Relaxed surfaces of InLuF6 (R-3)

Miller indices refer to the conventional cell with roughly a = 5.6 Å, c = 14.6 Å. A slab's termination, or an adsorbate's site, needn't be the most stable one. Unless it was free, the lattice is the bulk crystal's, which may come from another functional.

A (01-12) slab (18 F, 3 In and 3 Lu atoms), relaxed in r2SCAN:
24
Lattice="5.7251 0 0 0 5.8857 0 0 0 27.606" pbc="T T F"
F 2.232 2.903 7.747
F 4.616 1.586 9.274
F 4.398 4.582 9.253
Lu 2.969 2.973 9.568
In 0.081 0.042 9.843
F 1.426 4.422 10.048
F 1.661 1.302 10.063
F 5.14 0.086 11.764
F 3.332 3.022 11.777
F 1.244 1.842 13.437
F 1.643 4.75 13.423
Lu 0 0.158 13.803
In 2.863 3.101 13.803
F 4.082 1.453 14.183
F 4.482 4.361 14.169
F 0.585 0.231 15.842
F 2.393 3.18 15.829
F 4.064 4.9 17.543
F 4.299 1.78 17.558
In 5.644 0.275 17.763
Lu 2.756 3.23 18.038
F 1.109 4.617 18.332
F 1.327 1.62 18.353
F 3.493 3.3 19.859

A (01-12) slab (18 F, 3 In and 3 Lu atoms), relaxed in r2SCAN with the first 8 atoms held:
24
Lattice="5.7251 0 0 0 5.8857 0 0 0 25.853" pbc="T T F"
F 5.27 0.08 11.722
F 3.318 3.021 11.781
F 1.225 1.871 13.475
F 1.68 4.774 13.478
Lu 0 0.158 13.803
In 2.863 3.101 13.803
F 4.045 1.428 14.128
F 4.5 4.331 14.131
F 1.126 0.048 7.899
F 1.728 2.979 7.89
F 4.359 1.524 9.41
F 4.331 4.512 9.408
In 0.114 0.062 9.631
Lu 2.814 3.004 9.595
F 1.474 1.503 10.354
F 1.432 4.467 10.35
F 2.409 3.179 15.928
F 0.401 0.22 16.048
Lu 2.823 3.236 17.887
In 0.073 0.293 18.051
F 4.49 1.985 18.215
F 4.122 4.863 18.238
F 1.661 1.632 18.612
F 1.317 4.522 18.621

A (01-12) slab (18 F, 3 In and 3 Lu atoms), relaxed in r2SCAN with the first 8 atoms held:
24
Lattice="5.7251 0 0 0 5.8857 0 0 0 25.853" pbc="T T F"
F 5.27 0.08 11.722
F 3.318 3.021 11.781
F 1.225 1.871 13.475
F 1.68 4.774 13.478
Lu 0 0.158 13.803
In 2.863 3.101 13.803
F 4.045 1.428 14.128
F 4.5 4.331 14.131
F 1.031 0.057 7.859
F 1.811 2.977 7.851
F 4.36 1.535 9.419
F 4.327 4.51 9.416
In 0.102 0.064 9.63
Lu 2.817 3.005 9.594
F 1.47 1.505 10.331
F 1.424 4.465 10.324
F 2.41 3.176 15.924
F 0.402 0.218 16.045
Lu 2.824 3.231 17.883
In 0.074 0.288 18.051
F 4.5 1.99 18.196
F 4.113 4.867 18.22
F 1.668 1.621 18.605
F 1.306 4.505 18.612

A (01-15) slab (60 F, 10 In and 10 Lu atoms), relaxed in r2SCAN with the first 26 atoms held:
80
Lattice="5.7251 0 0 0 19.1834 0 0 0 27.8265" pbc="T T F"
Lu 2.863 7.98 12.051
Lu 0 17.572 12.051
F 1.225 0.077 12.488
F 4.088 9.669 12.488
F 5.27 4.528 12.655
F 2.407 14.12 12.655
F 1.182 8.989 12.888
F 4.045 18.581 12.888
In 2.863 1.049 13.31
In 0 10.64 13.31
F 1.68 2.7 13.732
F 4.543 12.291 13.732
F 3.318 7.161 13.966
F 0.455 16.753 13.966
F 4.5 2.02 14.132
F 1.637 11.612 14.132
Lu 0 3.709 14.569
Lu 2.863 13.3 14.569
F 1.225 5.397 15.005
F 4.088 14.989 15.005
F 2.407 0.256 15.172
F 5.27 9.848 15.172
F 4.045 4.718 15.405
F 1.182 14.31 15.405
In 2.863 6.369 15.827
In 0 15.96 15.827
F 2.556 9.118 6.628
F 0.56 18.326 7.176
F 1.541 2.175 8.045
In 2.462 9.916 8.359
In 0.471 0.442 8.6
F 0.979 11.279 8.555
F 4.519 1.618 8.674
F 4.016 11.196 8.671
F 0.716 6.208 9.121
F 4.206 14.348 9.182
Lu 2.891 2.599 9.674
Lu 5.348 12.55 9.729
F 1.269 13.884 9.831
F 2.042 0.583 9.928
F 4.147 4.281 9.906
F 2.45 8.981 10.122
F 5.354 18.474 10.155
F 1.227 3.584 10.531
In 0.047 5.334 10.758
In 2.899 14.759 10.781
F 3.74 12.781 11.031
F 1.63 16.394 11.132
F 4.469 6.944 11.179
F 0.372 11.45 11.369
F 4.453 15.911 11.535
F 3.524 1.97 11.586
F 1.594 6.319 11.802
F 1.644 7.999 16.125
F 3.584 12.299 16.308
F 4.498 17.576 16.337
F 3.861 1.499 16.722
F 0.404 3.024 16.65
F 4.446 7.341 16.681
F 1.583 17.083 16.693
Lu 2.893 18.753 17.069
Lu 0.033 8.981 17.17
F 1.279 10.75 17.408
F 2.393 5.498 17.694
F 5.373 15.104 17.69
F 2.101 13.734 17.928
F 1.208 0.538 17.973
In 5.304 1.801 18.138
F 4.109 10.097 18.078
In 2.905 11.758 18.192
F 4.2 0.11 18.748
F 0.635 7.959 18.778
F 3.888 3.099 19.031
Lu 0.458 13.856 19.246
F 4.427 12.698 19.255
Lu 2.28 4.345 19.384
F 0.777 2.9 19.466
F 1.604 12.102 19.795
F 0.703 15.158 20.675
F 2.649 5.15 21.094

A (11-20) slab (24 F, 4 In and 4 Lu atoms), relaxed in r2SCAN with the first 12 atoms held:
32
Lattice="5.8857 0 0 0.3167 8.2047 0 0 0 26.2784" pbc="T T F"
F 3.181 6.124 11.253
Lu 2.943 0 11.708
In 3.101 4.102 11.708
F 3.021 2.081 12.163
F 1.428 4.427 12.89
F 4.972 7.877 12.933
F 4.331 4.43 13.345
F 1.989 7.88 13.388
F 0.08 2.022 14.115
In 0 0 14.57
Lu 0.158 4.102 14.57
F 6.122 6.183 15.026
F 1.228 7.572 7.337
F 5.051 4.643 7.35
F 5.946 1.994 8.593
In 0.318 8.139 8.938
Lu 6.022 4.106 8.957
F 6.095 6.155 9.636
F 4.11 0.255 9.92
F 2.046 3.839 9.939
F 1.201 0.355 10.567
F 4.803 3.716 10.6
F 4.184 0.387 15.678
F 1.9 3.748 15.711
F 1.055 0.263 16.34
F 4.877 3.848 16.358
F 3.209 6.152 16.642
In 3.099 4.168 17.34
Lu 3.281 8.201 17.322
F 3.041 2.109 17.685
F 2.19 4.735 18.942
F 4.252 7.664 18.928

A (10-14) slab (24 F, 4 In and 4 Lu atoms), relaxed in r2SCAN with the first 12 atoms held:
32
Lattice="5.7251 0 0 0 8.2108 0 0 0 26.575" pbc="T T F"
Lu 2.863 0.341 11.817
F 3.318 2.423 11.819
In 2.863 4.446 11.817
F 2.407 6.469 11.815
F 1.225 4.071 13.034
F 4.543 8.178 13.074
F 1.637 0.602 13.541
F 4.045 4.706 13.501
In 0 0.227 14.758
F 5.27 2.25 14.756
Lu 0 4.332 14.758
F 0.455 6.415 14.76
F 4.903 4.817 7.244
F 0.956 0.878 7.359
In 5.717 0.541 8.993
Lu 5.719 4.619 9.002
F 0.41 6.719 9.144
F 5.214 2.556 9.232
F 3.959 0.122 9.98
F 1.861 4.214 10.005
F 1.124 0.787 10.703
F 4.505 4.956 10.671
F 1.738 3.886 15.872
F 4.083 7.928 15.904
F 1.002 0.459 16.57
F 4.629 4.551 16.595
F 3.374 2.117 17.343
F 2.453 6.165 17.431
Lu 2.869 0.054 17.573
In 2.87 4.132 17.582
F 1.907 3.795 19.216
F 3.685 8.067 19.331
